Relaxed structures: P63/mmc WB2(0001) on Im-3m W(110)

9 cells of WB2(0001) on 10 of W(110), with [1-100] along [1-13]; the film is strained by +1.1% and −0.9% in the plane and +0.1% along its normal. The learned potential PET-MAD placed the film on the substrate, for up to three pairs of terminations. DFT then relaxed up to 6 Å on each side of the interface, with the rest of the substrate held and the rest of the film rigid, and the same atoms of each slab alone.

The interface (72 B and 96 W atoms), relaxed in r2SCAN+rVV10:
168
Lattice="0.9119 5.1584 0 -13.6782 0 0 0 0 40.32" pbc="T T F"
W -12.765 1.292 7.306
W -10.03 1.292 7.306
W -7.294 1.292 7.306
W -4.559 1.292 7.306
W -1.823 1.292 7.306
W -10.942 3.872 7.306
W -8.206 3.872 7.306
W -5.47 3.872 7.306
W -2.735 3.872 7.306
W 0.001 3.872 7.306
W -10.941 0.001 9.457
W -8.206 0.001 9.457
W -5.47 0.001 9.457
W -2.734 0.001 9.457
W 0.001 0.001 9.457
W -11.853 2.58 9.457
W -9.118 2.58 9.457
W -6.382 2.58 9.457
W -3.646 2.58 9.457
W -0.911 2.58 9.457
W -12.766 1.29 11.685
W -10.031 1.29 11.685
W -7.295 1.29 11.685
W -4.559 1.29 11.685
W -1.824 1.29 11.685
W -10.943 3.869 11.685
W -8.207 3.869 11.685
W -5.471 3.869 11.685
W -2.736 3.869 11.685
W 0 3.869 11.685
W -10.941 0.001 13.917
W -8.2 0.008 13.918
W -5.469 0.003 13.931
W -11.86 2.577 13.917
W -9.112 2.583 13.915
W -6.378 2.587 13.928
W -3.65 2.576 13.933
W -0.921 2.571 13.923
W -1.832 5.152 13.93
W 0.903 5.152 13.916
W -12.778 1.271 16.137
W -10.025 1.303 16.133
W -0.021 3.844 16.15
W -10.946 3.865 16.122
W -8.193 3.896 16.148
W -7.28 1.315 16.16
W -4.563 1.293 16.188
W -1.845 1.266 16.162
W -5.464 3.886 16.179
W -2.75 3.856 16.179
W -9.1 2.669 18.332
W 0.888 5.065 18.346
W -10.936 0.027 18.365
W -5.482 0.045 18.433
W -8.201 0.116 18.377
W -11.872 2.532 18.355
W -0.931 2.478 18.382
W -3.657 2.559 18.43
W -6.388 2.677 18.419
W -1.835 5.083 18.416
W -12.348 0.278 20.684
W -1.634 0.93 20.664
W -4.566 1.305 20.685
W -7.484 1.684 20.68
W -10.433 2.373 20.688
W 0.32 3.229 20.673
W -2.658 3.712 20.676
W -5.556 4.054 20.685
W -8.5 4.546 20.688
B -7.793 0.067 22.245
B -10.689 0.682 22.236
B 0.034 1.401 22.205
B -2.931 1.933 22.231
B -5.877 2.397 22.248
B -8.786 2.934 22.245
B -11.7 3.632 22.212
B -0.992 4.263 22.21
B -3.95 4.746 22.247
B -12.349 0.179 22.875
B -1.61 0.805 22.866
B -4.559 1.31 22.885
B -7.499 1.809 22.881
B -10.429 2.428 22.876
B 0.319 3.091 22.868
B -2.627 3.645 22.877
B -5.576 4.131 22.885
B -8.507 4.68 22.879
W -7.786 0.134 24.477
W -10.722 0.723 24.464
W 0.018 1.332 24.458
W -2.923 1.902 24.468
W -5.866 2.438 24.478
W -8.796 3.003 24.471
W -11.736 3.61 24.463
W -0.995 4.204 24.461
W -3.94 4.75 24.475
B -12.343 0.165 26.059
B -3.228 0.164 26.059
B -6.166 0.737 26.059
B -1.603 0.738 26.059
B -9.104 1.31 26.059
B -4.541 1.312 26.059
B -12.043 1.883 26.059
B -7.479 1.885 26.059
B -10.418 2.458 26.059
B -1.303 2.456 26.059
B -4.241 3.03 26.059
B 0.322 3.031 26.059
B -7.179 3.603 26.059
B -2.616 3.604 26.059
B -10.117 4.176 26.059
B -5.554 4.177 26.059
B 0.622 4.749 26.059
B -8.492 4.75 26.059
W -7.787 0.164 27.653
W -10.725 0.737 27.653
W 0.015 1.31 27.653
W -2.924 1.883 27.653
W -5.862 2.456 27.653
W -8.8 3.03 27.653
W -11.738 3.603 27.653
W -0.998 4.176 27.653
W -3.937 4.749 27.653
B -12.355 0.159 29.214
B -1.615 0.732 29.214
B -4.553 1.305 29.214
B -7.491 1.878 29.214
B -10.43 2.451 29.214
B 0.31 3.024 29.214
B -2.628 3.598 29.214
B -5.566 4.171 29.214
B -8.505 4.744 29.214
B -7.786 0.164 29.864
B -10.724 0.737 29.864
B 0.016 1.31 29.864
B -2.923 1.883 29.864
B -5.861 2.456 29.864
B -8.799 3.03 29.864
B -11.737 3.603 29.864
B -0.998 4.176 29.864
B -3.936 4.749 29.864
W -12.353 0.162 31.452
W -1.613 0.735 31.452
W -4.551 1.308 31.452
W -7.489 1.881 31.452
W -10.428 2.454 31.452
W 0.312 3.028 31.452
W -2.626 3.601 31.452
W -5.564 4.174 31.452
W -8.502 4.747 31.452
B -7.8 0.158 33.031
B -3.237 0.159 33.017
B -10.738 0.731 33.031
B -6.175 0.732 33.017
B -9.114 1.305 33.017
B 0.002 1.304 33.031
B -12.052 1.879 33.017
B -2.937 1.878 33.031
B -5.875 2.451 33.031
B -1.312 2.452 33.017
B -8.813 3.024 33.031
B -4.25 3.025 33.017
B -11.751 3.597 33.031
B -7.189 3.598 33.017
B -10.127 4.171 33.017
B -1.011 4.17 33.031
B -3.95 4.743 33.031
B 0.613 4.744 33.017

The strained slab of P63/mmc WB2(0001) alone (72 B and 36 W atoms), relaxed in r2SCAN+rVV10:
108
Lattice="0.9119 5.1584 0 -13.6782 0 0 0 0 25.6" pbc="T T F"
W -12.372 0.156 6.636
W -1.632 0.729 6.636
W -4.571 1.303 6.636
W -7.509 1.876 6.636
W -10.447 2.449 6.636
W 0.293 3.022 6.636
W -2.646 3.595 6.636
W -5.584 4.168 6.636
W -8.522 4.742 6.636
B -7.801 0.161 8.123
B -10.74 0.734 8.123
B 0 1.307 8.123
B -2.938 1.88 8.123
B -5.876 2.453 8.123
B -8.815 3.026 8.123
B -11.753 3.6 8.123
B -1.013 4.173 8.123
B -3.951 4.746 8.123
B -12.366 0.158 8.754
B -1.626 0.732 8.754
B -4.564 1.305 8.754
B -7.503 1.878 8.754
B -10.441 2.451 8.754
B 0.299 3.024 8.754
B -2.639 3.597 8.754
B -5.578 4.17 8.754
B -8.516 4.744 8.754
W -7.802 0.16 10.373
W -10.74 0.733 10.373
W 0 1.306 10.373
W -2.938 1.879 10.373
W -5.877 2.452 10.373
W -8.815 3.026 10.373
W -11.753 3.599 10.373
W -1.013 4.172 10.373
W -3.952 4.745 10.373
B -12.356 0.162 11.966
B -3.241 0.16 11.966
B -6.18 0.733 11.966
B -1.616 0.735 11.966
B -9.118 1.306 11.966
B -4.555 1.308 11.966
B -12.056 1.88 11.966
B -7.493 1.881 11.966
B -10.431 2.454 11.966
B -1.316 2.453 11.966
B -4.255 3.026 11.966
B 0.309 3.027 11.966
B -7.193 3.599 11.966
B -2.63 3.601 11.966
B -10.131 4.172 11.966
B -5.568 4.174 11.966
B -8.506 4.747 11.966
B 0.609 4.745 11.966
W -7.801 0.16 13.56
W -10.739 0.733 13.56
W 0.001 1.306 13.56
W -2.937 1.88 13.56
W -5.875 2.453 13.56
W -8.814 3.026 13.56
W -11.752 3.599 13.56
W -1.012 4.172 13.56
W -3.95 4.745 13.56
B -12.368 0.155 15.12
B -1.629 0.728 15.12
B -4.567 1.301 15.12
B -7.505 1.875 15.12
B -10.443 2.448 15.12
B 0.297 3.021 15.12
B -2.642 3.594 15.12
B -5.58 4.167 15.12
B -8.518 4.74 15.12
B -7.799 0.16 15.77
B -10.738 0.733 15.77
B 0.002 1.306 15.77
B -2.936 1.88 15.77
B -5.874 2.453 15.77
B -8.813 3.026 15.77
B -11.751 3.599 15.77
B -1.011 4.172 15.77
B -3.949 4.745 15.77
W -12.366 0.158 17.358
W -1.626 0.732 17.358
W -4.565 1.305 17.358
W -7.503 1.878 17.358
W -10.441 2.451 17.358
W 0.299 3.024 17.358
W -2.639 3.597 17.358
W -5.578 4.17 17.358
W -8.516 4.744 17.358
B -7.814 0.154 18.937
B -3.251 0.155 18.924
B -10.752 0.728 18.937
B -6.189 0.729 18.924
B -9.127 1.302 18.924
B -0.012 1.301 18.937
B -12.065 1.875 18.924
B -2.95 1.874 18.937
B -5.888 2.447 18.937
B -1.326 2.448 18.924
B -8.827 3.02 18.937
B -4.264 3.021 18.924
B -11.765 3.593 18.937
B -7.202 3.594 18.924
B -10.14 4.168 18.924
B -1.025 4.167 18.937
B -3.963 4.74 18.937
B 0.6 4.741 18.924
